Relaxed structures from a DFT study of the intrinsic stacking fault on (111) in Al (Fm-3m)

They can include metastable forms and reference structures, such as a clean host or a free molecule. Learned potentials proposed many of the starting structures, and made any amorphous part.

The alloy (Al72), relaxed in r2SCAN:
72
Lattice="8.4746 -4.8928 0 0 9.7857 0 -1.4124 0.8155 13.8954" pbc="T T T"
Al 5.65 -3.262 1.158
Al 1.412 -0.815 1.158
Al 4.237 -0.815 1.158
Al 7.062 -0.815 1.158
Al 0 1.631 1.158
Al 2.825 1.631 1.158
Al 5.65 1.631 1.158
Al 1.412 4.077 1.158
Al 4.237 4.077 1.158
Al 7.062 4.077 1.158
Al 0 6.524 1.158
Al 2.825 6.524 1.158
Al 4.237 -2.446 3.48
Al 7.062 -2.446 3.48
Al -0.001 0 3.48
Al 2.824 0 3.48
Al 5.649 0 3.48
Al 1.412 2.447 3.48
Al 4.237 2.447 3.48
Al 7.062 2.447 3.48
Al -0.001 4.893 3.48
Al 2.824 4.893 3.48
Al 5.649 4.893 3.48
Al 1.412 7.34 3.48
Al 7.062 -4.077 5.783
Al 2.824 -1.631 5.783
Al 5.649 -1.631 5.783
Al 1.412 0.816 5.783
Al 4.237 0.816 5.783
Al 7.062 0.816 5.783
Al -0.001 3.262 5.783
Al 2.824 3.262 5.783
Al 5.649 3.262 5.783
Al 1.412 5.709 5.783
Al 4.237 5.709 5.783
Al -0.001 8.155 5.783
Al 5.65 -3.262 8.096
Al 1.413 -0.816 8.096
Al 4.238 -0.816 8.096
Al 7.063 -0.816 8.096
Al 0.001 1.631 8.096
Al 2.826 1.631 8.096
Al 5.65 1.631 8.096
Al 1.413 4.077 8.096
Al 4.238 4.077 8.096
Al 7.063 4.077 8.096
Al 0.001 6.523 8.096
Al 2.826 6.523 8.096
Al 4.238 -2.447 10.399
Al 7.063 -2.447 10.399
Al 0.001 0 10.399
Al 2.825 0 10.399
Al 5.65 0 10.399
Al 1.413 2.446 10.399
Al 4.238 2.446 10.399
Al 7.063 2.446 10.399
Al 0.001 4.893 10.399
Al 2.825 4.893 10.399
Al 5.65 4.893 10.399
Al 1.413 7.339 10.399
Al 7.062 -4.077 12.721
Al 2.825 -1.631 12.721
Al 5.65 -1.631 12.721
Al 1.413 0.815 12.721
Al 4.238 0.815 12.721
Al 7.062 0.815 12.721
Al 0 3.262 12.721
Al 2.825 3.262 12.721
Al 5.65 3.262 12.721
Al 1.413 5.708 12.721
Al 4.238 5.708 12.721
Al 0 8.155 12.721
